Relaxed point defects in PbO2 (Pbcn)

Each is one defect in a periodic cell, named by the atoms that it adds and removes. Nearby atoms may have rearranged, and its site needn't be the most stable one. Unless it was free, the lattice is the bulk crystal's, which may come from another functional.

In in place of one Pb atom (InO32Pb15, charge +1), loosely relaxed in r2SCAN:
48
Lattice="-5.0449 5.9488 5.4783 -5.0449 5.9488 -5.4783 -5.0449 -5.9488 5.4783" pbc="T T T"
O -6.278 5.382 -3.106
O -3.655 3.559 -2.283
Pb -7.489 1.821 -1.492
Pb -5.103 4.876 -1.378
Pb -2.494 1.871 -1.344
Pb -7.642 7.923 -1.331
O -6.04 0.617 -0.513
O -6.544 3.51 -0.382
O -1.17 0.554 -0.305
O -6.348 6.491 -0.332
O -3.657 2.428 0.406
O -8.968 5.324 0.396
O -8.796 8.487 0.429
O -8.492 1.057 0.468
Pb -5.036 1.1 1.336
Pb -7.472 4.23 1.409
Pb -10.074 7.01 1.358
In -10.356 1.168 1.542
O -6.394 2.482 2.284
O -11.356 8.428 2.313
O -6.298 -0.432 2.398
O -11.329 5.487 2.401
O -6.252 5.576 2.386
O -11.482 2.582 2.483
O -8.814 3.465 2.924
O -3.685 -2.455 3.142
O -3.908 0.602 3.141
O -8.828 6.454 3.066
O -9.054 0.6 3.17
O -3.757 3.624 3.163
Pb -7.565 1.847 4.01
Pb -5.057 -1.083 4.075
Pb -10.062 4.823 4.069
Pb -5.096 4.965 4.089
O -6.442 3.573 4.988
O -6.245 0.536 5.101
O -6.258 -2.483 5.194
O -11.399 3.529 5.164
O -8.726 2.444 5.781
O -13.802 5.553 5.83
O -9.006 -0.59 5.874
O -8.941 5.356 5.874
Pb -10.09 1.165 6.775
Pb -7.556 4.048 6.807
Pb -7.587 -1.836 6.858
Pb -12.546 4.044 6.93
O -11.35 2.494 7.911
O -8.909 0.575 8.514

In in place of one Pb atom (InO32Pb15, charge +3), loosely relaxed in r2SCAN:
48
Lattice="-5.0449 5.9488 5.4783 -5.0449 5.9488 -5.4783 -5.0449 -5.9488 5.4783" pbc="T T T"
O -3.786 3.47 -2.398
Pb -2.606 1.903 -1.385
Pb -7.466 1.966 -1.355
Pb -4.812 4.851 -1.159
Pb -7.661 7.665 -1.15
O -6.217 0.549 -0.388
O -6.377 3.68 -0.44
O -6.092 6.491 -0.36
O -1.23 0.761 0.029
O -8.725 2.728 0.213
O -8.755 5.581 0.335
O -3.787 2.456 0.369
O -8.88 8.501 0.392
O -8.982 -0.527 0.559
O -1.887 0.696 1.268
Pb -5.038 1.033 1.403
Pb -7.508 4.168 1.404
Pb -10.09 7.038 1.414
In -9.407 1.35 1.512
O -11.44 1.773 2.1
O -6.546 2.298 2.254
O -11.215 5.272 2.308
O -11.454 8.441 2.309
O -6.131 -0.631 2.364
O -6.153 5.345 2.546
O -8.903 3.327 2.979
O -3.776 -2.5 3.07
O -3.745 0.409 3.089
O -3.65 3.323 3.132
O -8.897 6.411 3.105
O -8.781 0.397 3.228
Pb -10.112 4.798 4.096
Pb -4.998 -1.12 4.188
Pb -7.515 1.889 4.151
Pb -4.849 4.743 4.229
O -11.536 3.5 5.018
O -6.482 -2.375 5.06
O -6.11 0.614 5.08
O -6.492 3.667 5.065
O -8.826 2.364 5.812
O -8.915 5.382 5.788
O -8.817 -0.529 6.063
Pb -7.76 3.935 6.796
Pb -7.55 -2.003 6.896
Pb -12.58 4.06 6.876
Pb -10.047 1.036 6.998
O -11.518 2.326 7.811
O -8.931 0.56 8.807

In in place of one Pb atom (InO32Pb15, atomic moments summing to 0.9 μB), relaxed in r2SCAN:
48
Lattice="-5.0449 5.9488 5.4783 -5.0449 5.9488 -5.4783 -5.0449 -5.9488 5.4783" pbc="T T T"
O -6.213 5.398 -3.162
O -3.689 3.515 -2.35
Pb -7.565 1.924 -1.368
Pb -2.492 1.877 -1.368
Pb -5.016 4.898 -1.387
Pb -7.549 7.875 -1.382
O -6.237 0.556 -0.384
O -1.162 0.558 -0.381
O -6.36 3.551 -0.409
O -6.212 6.521 -0.405
O -8.746 2.436 0.379
O -3.688 2.407 0.385
O -8.898 5.394 0.389
O -8.737 8.378 0.383
In -10.081 1.094 1.361
Pb -5.034 1.075 1.369
Pb -7.548 4.037 1.359
Pb -10.081 7.031 1.361
O -11.422 2.433 2.342
O -6.386 2.407 2.344
O -11.271 5.403 2.345
O -6.226 5.397 2.341
O -11.419 8.381 2.346
O -6.21 -0.546 2.359
O -3.702 -2.415 3.105
O -3.828 0.549 3.116
O -8.912 0.555 3.102
O -8.742 3.536 3.123
O -3.722 3.541 3.131
O -8.914 6.51 3.12
Pb -5.028 -1.074 4.108
Pb -7.585 1.873 4.095
Pb -10.086 4.882 4.1
Pb -5.059 4.895 4.116
O -6.378 -2.412 5.086
O -6.2 0.563 5.081
O -11.422 3.546 5.095
O -6.386 3.513 5.079
O -8.891 -0.549 5.866
O -8.74 2.413 5.862
O -13.958 5.393 5.89
O -8.909 5.401 5.854
Pb -7.57 -1.907 6.849
Pb -10.082 1.074 6.844
Pb -7.567 4.05 6.824
Pb -12.595 4.055 6.861
O -11.42 2.419 7.824
O -8.9 0.564 8.61

In in place of one Pb atom (InO32Pb15, charge +2, atomic moments summing to 0.9 μB), loosely relaxed in r2SCAN:
48
Lattice="-5.0449 5.9488 5.4783 -5.0449 5.9488 -5.4783 -5.0449 -5.9488 5.4783" pbc="T T T"
O -6.258 5.348 -3.113
O -3.666 3.536 -2.244
Pb -7.475 1.886 -1.585
Pb -5.102 4.873 -1.366
Pb -2.494 1.845 -1.279
Pb -7.666 7.94 -1.312
O -6.139 0.669 -0.463
O -6.571 3.513 -0.385
O -6.32 6.529 -0.359
O -1.037 0.6 -0.28
O -3.649 2.424 0.441
O -8.954 5.356 0.398
O -8.801 8.502 0.447
O -8.416 0.898 0.455
Pb -5.045 1.117 1.367
Pb -7.502 4.206 1.411
Pb -10.066 7.018 1.358
In -10.397 1.149 1.62
O -11.359 8.458 2.245
O -6.449 2.462 2.28
O -6.268 -0.473 2.385
O -11.34 5.515 2.41
O -6.283 5.571 2.375
O -11.507 2.589 2.503
O -8.857 3.468 2.929
O -3.716 -2.444 3.11
O -9.027 0.581 3.133
O -3.891 0.594 3.138
O -3.788 3.611 3.142
O -8.868 6.483 3.117
Pb -7.591 1.864 4.032
Pb -5.122 4.949 4.044
Pb -5.06 -1.061 4.092
Pb -10.087 4.845 4.076
O -6.482 3.618 4.972
O -6.242 0.571 5.094
O -6.268 -2.46 5.197
O -11.472 3.611 5.161
O -8.763 2.466 5.779
O -8.94 5.418 5.839
O -13.728 5.517 5.808
O -9.006 -0.591 5.873
Pb -10.083 1.143 6.779
Pb -7.588 4.08 6.784
Pb -7.578 -1.826 6.863
Pb -12.509 3.953 7.018
O -11.35 2.42 7.958
O -8.9 0.576 8.525

One interstitial H atom (HO32Pb16, charge +1), loosely relaxed in r2SCAN:
49
Lattice="-5.0449 5.9488 5.4783 -5.0449 5.9488 -5.4783 -5.0449 -5.9488 5.4783" pbc="T T T"
O -6.194 5.435 -3.073
O -3.685 3.538 -2.384
Pb -7.598 1.889 -1.38
Pb -2.535 1.896 -1.387
Pb -7.576 7.771 -1.424
Pb -5.059 4.773 -1.342
O -6.279 0.524 -0.375
O -1.209 0.533 -0.417
O -6.189 6.473 -0.437
O -6.402 3.47 -0.346
O -8.756 8.301 0.332
O -8.746 2.385 0.405
O -3.728 2.427 0.362
O -8.943 5.391 0.37
Pb -10.117 1.058 1.313
Pb -5.106 1.112 1.347
Pb -7.609 4.059 1.367
Pb -10.122 7.021 1.376
O -11.419 2.386 2.336
O -6.241 5.394 2.34
O -6.443 -0.508 2.379
O -6.384 2.465 2.394
O -11.295 5.392 2.354
O -11.425 8.408 2.384
H -7.842 0.078 2.774
O -8.717 0.532 3.096
O -3.92 0.51 3.07
O -8.767 3.528 3.143
O -3.702 3.498 3.119
O -8.929 6.499 3.12
O -3.728 -2.397 3.155
Pb -5.11 -1.066 4.1
Pb -10.115 4.881 4.11
Pb -5.037 4.872 4.081
Pb -7.521 2.053 4.202
O -11.415 3.461 5.041
O -6.389 -2.441 5.099
O -6.254 0.58 5.092
O -6.352 3.593 5.187
O -8.908 -0.568 5.832
O -8.745 2.443 5.911
O -13.975 5.362 5.87
O -8.982 5.386 5.902
Pb -12.613 3.939 6.747
Pb -7.578 -1.915 6.848
Pb -10.097 1.055 6.819
Pb -7.595 4.11 6.91
O -11.414 2.42 7.82
O -8.91 0.538 8.572

N in place of one O atom (NO31Pb16, charge -1), loosely relaxed in r2SCAN:
48
Lattice="-5.0449 5.9488 5.4783 -5.0449 5.9488 -5.4783 -5.0449 -5.9488 5.4783" pbc="T T T"
O -6.249 5.36 -3.157
O -3.761 3.411 -2.381
Pb -7.566 1.912 -1.38
Pb -2.512 1.885 -1.362
Pb -5.013 4.894 -1.386
Pb -7.571 7.871 -1.359
O -6.215 0.586 -0.394
O -1.155 0.572 -0.362
O -6.372 3.569 -0.415
O -6.179 6.569 -0.406
O -8.765 2.464 0.337
O -3.693 2.418 0.385
O -8.873 5.407 0.387
O -8.756 8.379 0.391
Pb -10.044 1.071 1.405
Pb -5.04 1.089 1.371
Pb -7.558 4.04 1.365
Pb -10.071 7.027 1.386
O -6.185 -0.566 2.349
O -11.452 2.429 2.349
O -6.383 2.433 2.335
O -11.464 8.343 2.324
O -11.265 5.399 2.363
O -6.246 5.412 2.361
N -8.749 0.365 3.004
O -3.712 -2.416 3.12
O -3.854 0.562 3.124
O -8.781 3.525 3.098
O -3.727 3.52 3.118
O -8.893 6.476 3.129
Pb -5.027 -1.068 4.124
Pb -7.623 1.842 4.094
Pb -10.096 4.866 4.116
Pb -5.069 4.857 4.099
O -6.444 3.512 5.039
O -6.416 -2.387 5.072
O -6.177 0.57 5.103
O -11.461 3.565 5.111
O -13.95 5.365 5.797
O -8.918 -0.557 5.92
O -8.776 2.446 5.866
O -8.914 5.411 5.852
Pb -7.58 4.048 6.831
Pb -7.565 -1.896 6.859
Pb -10.09 1.091 6.862
Pb -12.648 4.076 6.888
O -11.439 2.425 7.836
O -8.92 0.56 8.612

N in place of one O atom (NO31Pb16, charge +1), loosely relaxed in r2SCAN:
48
Lattice="-5.0449 5.9488 5.4783 -5.0449 5.9488 -5.4783 -5.0449 -5.9488 5.4783" pbc="T T T"
O -6.279 5.398 -3.11
O -3.777 3.342 -2.582
Pb -5.38 4.264 -1.551
Pb -2.501 1.978 -1.372
Pb -7.555 7.678 -1.374
Pb -7.765 1.711 -1.338
O -1.128 0.629 -0.5
O -6.088 6.311 -0.512
O -6.344 0.43 -0.322
O -6.46 3.22 -0.164
O -3.776 2.634 0.34
O -8.91 5.423 0.427
O -8.638 8.263 0.39
O -4.004 -0.528 0.53
O -8.774 2.319 0.504
Pb -10.125 0.946 1.34
Pb -5.16 1.247 1.302
Pb -7.691 4.052 1.423
Pb -10.023 7.093 1.526
O -6.27 5.469 2.225
O -11.432 2.295 2.355
O -11.225 5.423 2.449
O -6.662 -0.323 2.508
O -6.195 2.699 2.485
O -11.426 8.457 2.572
O -4.025 0.582 3.078
O -8.744 3.478 3.218
O -3.56 3.567 3.247
O -3.679 -2.342 3.332
N -8.345 0.381 3.298
O -8.895 6.494 3.271
Pb -5.097 4.887 3.955
Pb -5.119 -0.966 4.158
Pb -7.296 2.12 4.247
Pb -10.077 4.838 4.192
O -8.641 -0.299 4.31
O -6.449 -2.318 5.106
O -11.288 3.336 5.163
O -6.184 0.617 5.296
O -6.34 3.698 5.275
O -13.981 5.384 5.748
O -8.667 2.348 5.95
Pb -10.292 1.233 6.737
Pb -12.609 4.06 6.712
Pb -7.439 -1.949 6.978
Pb -7.729 4.056 6.952
O -11.336 2.636 7.908
O -8.915 0.465 8.311

N in place of one O atom (NO31Pb16, charge +3), loosely relaxed in r2SCAN:
48
Lattice="-5.0449 5.9488 5.4783 -5.0449 5.9488 -5.4783 -5.0449 -5.9488 5.4783" pbc="T T T"
O -6.126 5.419 -3.079
O -3.807 3.461 -2.504
Pb -2.455 2.003 -1.471
Pb -7.552 7.793 -1.516
Pb -7.6 1.74 -1.335
Pb -5.154 4.616 -1.302
O -6.147 6.492 -0.551
O -6.295 0.441 -0.169
O -6.397 3.326 -0.243
O -3.681 2.634 0.225
O -8.825 8.237 0.214
O -3.929 -0.52 0.532
O -8.75 2.301 0.462
O -8.806 5.387 0.564
Pb -10.232 1.02 1.202
Pb -4.945 1.343 1.269
Pb -7.607 3.938 1.485
Pb -10.049 7.042 1.525
O -11.483 2.378 2.208
O -6.205 5.4 2.223
O -6.282 2.477 2.471
O -11.267 5.42 2.482
O -11.434 8.401 2.473
O -7.146 -0.252 2.612
N -8.127 0.33 3.005
O -3.704 3.5 2.983
O -4.004 0.518 3.065
O -8.761 3.429 3.234
O -8.904 6.516 3.249
O -3.656 -2.388 3.277
Pb -5.074 4.851 3.957
Pb -10.043 4.848 4.212
Pb -4.865 -1.032 4.319
Pb -7.399 2.03 4.364
O -6.274 6.505 4.931
O -6.355 -2.328 5.027
O -11.454 3.459 5.012
O -6.33 3.64 5.234
O -6.149 0.503 5.264
O -8.807 -0.429 5.58
O -13.991 5.409 5.721
O -8.749 2.506 5.964
Pb -12.803 3.882 6.604
Pb -10.139 1.104 6.74
Pb -7.519 -1.74 6.796
Pb -7.607 4.101 6.984
O -11.419 2.565 7.722
O -8.907 0.522 8.47

N in place of one O atom (NO31Pb16, atomic moments summing to 0.7 μB), relaxed in r2SCAN:
48
Lattice="-5.0449 5.9488 5.4783 -5.0449 5.9488 -5.4783 -5.0449 -5.9488 5.4783" pbc="T T T"
O -6.255 5.387 -3.115
O -3.72 3.467 -2.409
Pb -7.585 1.902 -1.379
Pb -2.507 1.898 -1.382
Pb -5.043 4.799 -1.369
Pb -7.568 7.82 -1.391
O -6.234 0.557 -0.401
O -1.173 0.552 -0.394
O -6.391 3.515 -0.378
O -6.163 6.529 -0.441
O -8.759 2.438 0.363
O -3.705 2.421 0.359
O -8.881 5.413 0.364
O -8.739 8.353 0.363
Pb -10.091 1.07 1.346
Pb -5.067 1.093 1.346
Pb -7.583 4.061 1.373
Pb -10.069 7.033 1.392
O -11.444 2.412 2.333
O -6.353 2.47 2.349
O -11.255 5.388 2.35
O -6.233 5.413 2.349
O -6.344 -0.489 2.394
O -11.432 8.373 2.362
O -3.729 -2.415 3.125
O -3.887 0.546 3.094
O -8.752 3.526 3.124
O -3.701 3.513 3.121
O -8.882 6.479 3.121
N -8.911 0.555 3.16
Pb -5.059 -1.06 4.103
Pb -7.51 1.929 4.129
Pb -10.091 4.867 4.106
Pb -5.036 4.868 4.088
O -6.402 -2.403 5.075
O -6.191 0.567 5.12
O -11.422 3.51 5.073
O -6.381 3.549 5.1
O -8.919 -0.583 5.881
O -8.73 2.429 5.876
O -13.951 5.371 5.852
O -8.951 5.384 5.878
Pb -10.077 1.073 6.83
Pb -12.591 4.021 6.815
Pb -7.564 -1.903 6.851
Pb -7.582 4.062 6.86
O -11.405 2.425 7.822
O -8.903 0.545 8.589

N in place of one O atom (NO31Pb16, charge +2, atomic moments summing to 2.4 μB), loosely relaxed in r2SCAN:
48
Lattice="-5.0449 5.9488 5.4783 -5.0449 5.9488 -5.4783 -5.0449 -5.9488 5.4783" pbc="T T T"
O -6.072 5.428 -3.061
O -3.792 3.428 -2.498
Pb -2.458 1.963 -1.457
Pb -7.558 7.76 -1.504
Pb -7.594 1.792 -1.346
Pb -5.077 4.64 -1.275
O -1.2 0.567 -0.507
O -6.127 6.494 -0.536
O -6.274 0.477 -0.246
O -6.386 3.365 -0.245
O -3.696 2.593 0.238
O -8.807 8.212 0.238
O -8.762 2.366 0.424
O -3.945 -0.536 0.534
O -8.873 5.388 0.517
Pb -10.169 1.04 1.234
Pb -4.991 1.317 1.273
Pb -7.615 3.985 1.46
Pb -10.079 7.027 1.504
O -11.49 2.363 2.221
O -6.244 5.428 2.264
O -11.437 8.398 2.441
O -6.307 2.499 2.48
O -11.254 5.4 2.459
O -7.098 -0.263 2.553
N -8.147 0.291 2.933
O -3.711 3.487 3.03
O -4.026 0.51 3.062
O -8.769 3.41 3.219
O -8.888 6.479 3.219
O -3.642 -2.369 3.257
Pb -5.054 4.875 3.977
Pb -10.051 4.851 4.207
Pb -4.946 -1.048 4.264
Pb -7.392 2.075 4.329
O -6.387 -2.345 5.039
O -11.458 3.46 5.012
O -6.197 0.55 5.203
O -6.327 3.675 5.232
O -8.853 -0.481 5.738
O -13.973 5.389 5.755
O -8.729 2.499 5.936
Pb -12.785 3.864 6.623
Pb -7.53 -1.794 6.833
Pb -10.117 1.102 6.755
Pb -7.574 4.131 6.98
O -11.398 2.565 7.74
O -8.914 0.544 8.501

One interstitial O atom (O33Pb16, net moment 1 μB), relaxed in r2SCAN with the lattice free:
49
Lattice="4.9868 5.9926 5.5708 5.0621 -5.9897 5.4989 5.052 5.9268 -5.5588" pbc="T T T"
O 6.418 3.553 -2.446
O 6.201 6.555 -2.374
Pb 7.593 1.889 -1.505
Pb 2.483 1.896 -1.376
Pb 5.046 4.877 -1.42
Pb 7.315 7.897 -1.164
O 8.954 0.552 -0.504
O 8.72 3.547 -0.494
O 3.602 3.614 -0.468
O 8.818 6.536 -0.441
O 8.644 9.512 -0.269
O 6.419 2.346 0.278
O 6.165 5.372 0.385
Pb 5.263 0.789 1.132
Pb 10.072 1.022 1.318
Pb 7.522 3.99 1.31
Pb 9.999 7.068 1.327
O 3.83 2.382 1.837
O 3.913 -0.588 2.211
O 8.903 5.339 2.225
O 8.951 -0.608 2.309
O 8.711 2.379 2.299
O 8.654 8.342 2.41
O 6.274 0.498 3.031
O 4.116 2.285 3.111
O 11.483 3.501 3.077
O 11.225 6.512 3.061
O 6.367 -2.413 3.171
O 6.386 3.597 3.162
O 6.116 6.535 3.216
Pb 10.029 4.845 3.985
Pb 4.963 -1.009 4.067
Pb 7.531 1.91 4.101
Pb 4.978 4.886 4.233
O 8.916 6.507 5.015
O 8.897 0.554 5.081
O 8.699 3.555 5.059
O 11.317 5.233 5.742
O 6.129 -0.461 5.821
O 6.413 -3.579 5.928
O 6.316 2.444 5.86
O 6.16 5.441 5.974
O 11.31 2.382 6.074
Pb 7.428 -1.801 6.766
Pb 9.984 0.95 6.935
Pb 7.512 4.037 6.858
Pb 12.567 4.006 7.003
O 8.645 2.375 7.824
O 8.881 -0.708 7.881

One O vacancy (O31Pb16), relaxed in r2SCAN:
47
Lattice="-5.0439 5.9495 5.4791 -5.0439 5.9495 -5.4791 -5.0439 -5.9495 -5.4791" pbc="T T T"
Pb -10.247 1.095 -9.77
O -11.465 2.395 -8.648
Pb -7.587 1.836 -6.811
O -11.439 3.537 -5.906
O -6.433 3.531 -5.881
O -6.33 -2.459 -5.848
O -6.151 0.535 -5.829
O -8.859 -0.509 -5.205
O -14.027 5.399 -5.081
O -8.728 2.416 -5
O -8.959 5.378 -5.025
Pb -12.587 4.085 -4.172
Pb -7.563 -1.864 -4.136
Pb -10.106 1.079 -4.121
Pb -5.019 1.072 -4.097
Pb -7.553 4.055 -4.091
Pb -10.103 7.058 -4.112
O -11.454 2.446 -3.164
O -6.218 -0.552 -3.129
O -6.342 2.452 -3.085
O -6.106 5.416 -3.122
O -11.375 5.475 -3.075
O -11.432 8.393 -3.118
O -8.947 0.542 -2.353
O -8.909 6.514 -2.365
O -3.769 -2.449 -2.328
O -3.865 0.593 -2.335
O -8.708 3.562 -2.308
O -3.642 3.695 -2.341
Pb -5.041 -1.046 -1.356
Pb -7.588 1.856 -1.39
Pb -2.547 1.984 -1.412
Pb -10.079 4.893 -1.371
Pb -7.583 7.858 -1.381
Pb -5.146 4.737 -1.297
O -1.276 0.521 -0.499
O -6.065 6.592 -0.539
O -6.244 0.539 -0.38
O -6.452 3.459 -0.337
O -8.724 2.327 0.433
O -3.727 2.47 0.351
O -8.851 5.394 0.386
O -8.728 8.377 0.394
Pb -7.629 4.012 1.418
O -6.184 5.357 2.258
O -3.687 3.542 3.104
Pb -5.082 4.83 4.064

One Pb vacancy (O32Pb15), relaxed in r2SCAN:
47
Lattice="-5.0439 5.9495 5.4791 -5.0439 5.9495 -5.4791 -5.0439 -5.9495 -5.4791" pbc="T T T"
O -8.75 0.38 -7.951
Pb -7.598 1.839 -6.993
O -6.486 -2.331 -5.965
O -6.446 3.522 -6.019
O -6.157 0.58 -5.927
O -11.469 3.566 -5.872
O -13.728 5.515 -5.316
O -8.787 2.365 -5.203
O -8.841 5.441 -5.17
O -8.967 -0.487 -5.06
O -6.241 6.677 -4.347
Pb -7.61 -1.794 -4.222
Pb -7.666 3.92 -4.237
Pb -5.097 1.124 -4.113
Pb -12.657 4.25 -4.064
Pb -10.023 6.991 -4.091
Pb -10.093 1.12 -4.045
O -6.072 5.436 -3.777
O -6.113 -0.71 -3.242
O -11.569 2.384 -3.204
O -11.411 8.35 -3.237
O -6.477 2.403 -3.146
O -11.089 5.338 -3.128
O -8.83 3.491 -2.484
O -3.721 -2.409 -2.387
O -8.887 0.565 -2.352
O -3.887 0.556 -2.394
O -3.787 3.527 -2.416
O -8.719 6.476 -2.388
Pb -5.047 -1.075 -1.372
Pb -2.613 1.953 -1.419
Pb -4.967 5.036 -1.436
Pb -7.619 1.958 -1.277
Pb -9.946 4.841 -1.281
Pb -7.705 7.843 -1.125
O -6.373 3.781 -0.559
O -6.103 0.681 -0.459
O -6.096 6.684 -0.494
O -1.101 0.638 -0.252
O -8.797 2.835 0.212
O -8.736 5.677 0.339
O -3.617 2.408 0.438
O -8.92 8.575 0.41
Pb -7.54 4.116 1.353
O -6.17 5.379 2.436
O -3.516 3.443 3.054
Pb -4.903 4.782 4.156

One O vacancy (O31Pb16, charge +2), loosely relaxed in r2SCAN:
47
Lattice="-5.0439 5.9495 5.4791 -5.0439 5.9495 -5.4791 -5.0439 -5.9495 5.4791" pbc="T T T"
O -6.071 5.448 -3.093
O -3.669 3.625 -2.378
Pb -7.591 1.822 -1.38
Pb -2.559 1.953 -1.431
Pb -7.595 7.814 -1.389
Pb -5.152 4.665 -1.292
O -6.148 6.503 -0.497
O -6.254 0.488 -0.365
O -6.437 3.401 -0.28
O -3.761 2.475 0.33
O -8.746 2.366 0.409
O -8.911 5.397 0.366
O -8.745 8.37 0.374
Pb -10.261 1.141 1.183
Pb -5.069 1.093 1.355
Pb -7.649 4.037 1.414
Pb -10.063 7.032 1.41
O -11.453 2.422 2.337
O -6.187 5.346 2.266
O -6.366 -0.46 2.421
O -6.372 2.447 2.418
O -11.258 5.392 2.364
O -11.356 8.433 2.445
O -3.853 0.502 3.074
O -3.71 3.512 3.089
O -8.864 6.437 3.118
O -3.68 -2.422 3.161
O -8.805 3.359 3.157
Pb -5.075 -1.092 4.09
Pb -10.086 4.839 4.125
Pb -5.026 4.885 4.054
Pb -7.392 2.033 4.24
O -6.314 6.474 4.978
O -6.339 -2.482 5.135
O -6.227 0.541 5.143
O -11.415 3.474 5.08
O -6.314 3.611 5.199
O -8.849 -0.486 5.682
O -8.685 2.427 5.899
O -8.94 5.369 5.906
O -13.976 5.477 5.852
Pb -7.593 -1.847 6.823
Pb -10.12 1.092 6.781
Pb -12.598 4.088 6.776
Pb -7.552 4.111 6.931
O -11.415 2.466 7.805
O -8.893 0.519 8.505

One O vacancy (O31Pb16, charge +2), loosely relaxed in HSE06:
47
Lattice="-5.0439 5.9495 5.4791 -5.0439 5.9495 -5.4791 -5.0439 -5.9495 5.4791" pbc="T T T"
O -6.066 5.403 -3.105
O -3.664 3.667 -2.341
Pb -7.589 1.863 -1.371
Pb -2.566 1.98 -1.432
Pb -7.583 7.856 -1.388
Pb -5.158 4.706 -1.281
O -6.094 6.564 -0.537
O -6.213 0.557 -0.395
O -6.471 3.455 -0.318
O -3.721 2.412 0.368
O -8.938 5.343 0.401
O -8.722 8.319 0.399
O -8.733 2.303 0.453
Pb -10.27 1.083 1.166
Pb -5.056 1.051 1.361
Pb -7.656 3.996 1.419
Pb -10.071 6.99 1.405
O -6.17 5.298 2.241
O -11.466 2.354 2.298
O -11.234 5.337 2.334
O -6.293 -0.545 2.366
O -6.424 2.371 2.383
O -11.402 8.377 2.395
O -3.891 0.571 3.125
O -3.666 3.564 3.114
O -8.915 6.502 3.149
O -3.651 -2.368 3.198
O -8.757 3.438 3.204
Pb -5.008 4.924 4.034
Pb -5.073 -1.054 4.096
Pb -10.092 4.879 4.128
Pb -7.357 2.106 4.251
O -6.281 6.521 4.928
O -11.454 3.537 5.05
O -6.371 -2.431 5.086
O -6.197 0.598 5.108
O -6.33 3.689 5.177
O -8.893 -0.56 5.756
O -8.655 2.375 5.905
O -8.95 5.322 5.931
O -14.002 5.421 5.868
Pb -7.575 -1.899 6.817
Pb -10.114 1.059 6.781
Pb -12.613 4.046 6.786
Pb -7.563 4.066 6.937
O -11.463 2.397 7.763
O -8.932 0.594 8.55

One O vacancy (O31Pb16, charge +1, atomic moments summing to 0.9 μB), relaxed in HSE06:
47
Lattice="-5.0439 5.9495 5.4791 -5.0439 5.9495 -5.4791 -5.0439 -5.9495 5.4791" pbc="T T T"
O -6.062 5.401 -3.116
O -3.651 3.677 -2.341
Pb -7.586 1.869 -1.379
Pb -2.556 1.988 -1.426
Pb -7.586 7.865 -1.388
Pb -5.151 4.716 -1.285
O -6.085 6.579 -0.548
O -6.215 0.559 -0.402
O -6.461 3.463 -0.321
O -8.729 2.312 0.443
O -3.725 2.424 0.363
O -8.927 5.351 0.402
O -8.721 8.326 0.401
Pb -10.259 1.091 1.176
Pb -5.056 1.061 1.357
Pb -7.65 3.999 1.415
Pb -10.066 6.994 1.406
O -6.169 5.306 2.236
O -11.483 2.36 2.292
O -11.227 5.341 2.328
O -6.298 -0.531 2.367
O -6.43 2.373 2.373
O -11.395 8.382 2.392
O -3.886 0.575 3.123
O -3.671 3.573 3.118
O -3.647 -2.361 3.201
O -8.772 3.434 3.194
O -8.907 6.511 3.155
Pb -5.017 4.926 4.038
Pb -5.068 -1.047 4.096
Pb -10.087 4.886 4.126
Pb -7.387 2.083 4.241
O -6.27 6.531 4.933
O -11.451 3.544 5.047
O -6.367 -2.421 5.086
O -6.188 0.603 5.102
O -6.354 3.684 5.15
O -8.884 -0.544 5.753
O -8.656 2.381 5.921
O -8.955 5.331 5.931
O -14.003 5.417 5.872
Pb -7.577 -1.891 6.818
Pb -10.113 1.062 6.784
Pb -12.604 4.053 6.783
Pb -7.559 4.074 6.931
O -11.461 2.401 7.762
O -8.929 0.592 8.551

One interstitial H atom (HO32Pb16), relaxed in r2SCAN with the lattice free:
49
Lattice="4.987 6.0287 5.5528 5.0261 -6.0138 5.5003 4.9952 5.9812 -5.508" pbc="T T T"
O 6.356 3.575 -2.354
O 6.139 6.6 -2.379
Pb 7.523 1.94 -1.388
Pb 2.481 1.952 -1.429
Pb 5.01 4.953 -1.403
Pb 7.506 7.853 -1.334
O 8.852 0.522 -0.487
O 3.679 3.575 -0.461
O 8.56 9.605 -0.48
O 3.814 0.652 -0.364
O 8.69 3.566 -0.42
O 8.87 6.539 -0.383
O 6.404 2.379 0.443
O 6.157 5.411 0.4
Pb 10.001 0.946 1.278
Pb 5.009 1.086 1.42
Pb 7.538 4.069 1.356
Pb 10.027 7.044 1.395
O 8.853 -0.631 2.301
O 8.638 8.402 2.327
O 3.848 -0.579 2.351
O 3.607 2.435 2.378
O 8.832 2.442 2.359
O 8.841 5.43 2.383
H 10.333 3.091 2.794
O 6.362 -2.424 3.12
O 6.374 3.572 3.134
O 11.153 3.556 3.134
O 6.183 0.612 3.18
O 6.136 6.591 3.168
O 11.161 6.599 3.208
Pb 5.044 -1.061 4.117
Pb 7.545 1.968 4.129
Pb 5.004 4.92 4.107
Pb 9.939 5.096 4.236
O 8.855 0.577 5.083
O 8.667 3.628 5.117
O 6.369 -3.619 5.894
O 6.168 -0.622 5.94
O 6.349 2.421 5.914
O 11.342 2.386 5.897
O 6.139 5.379 5.913
O 11.145 5.437 5.977
Pb 7.556 -1.974 6.807
Pb 9.997 1.035 6.883
Pb 12.505 4.033 6.868
Pb 7.508 4.06 6.917
O 8.836 -0.627 7.839
O 8.659 2.404 7.86
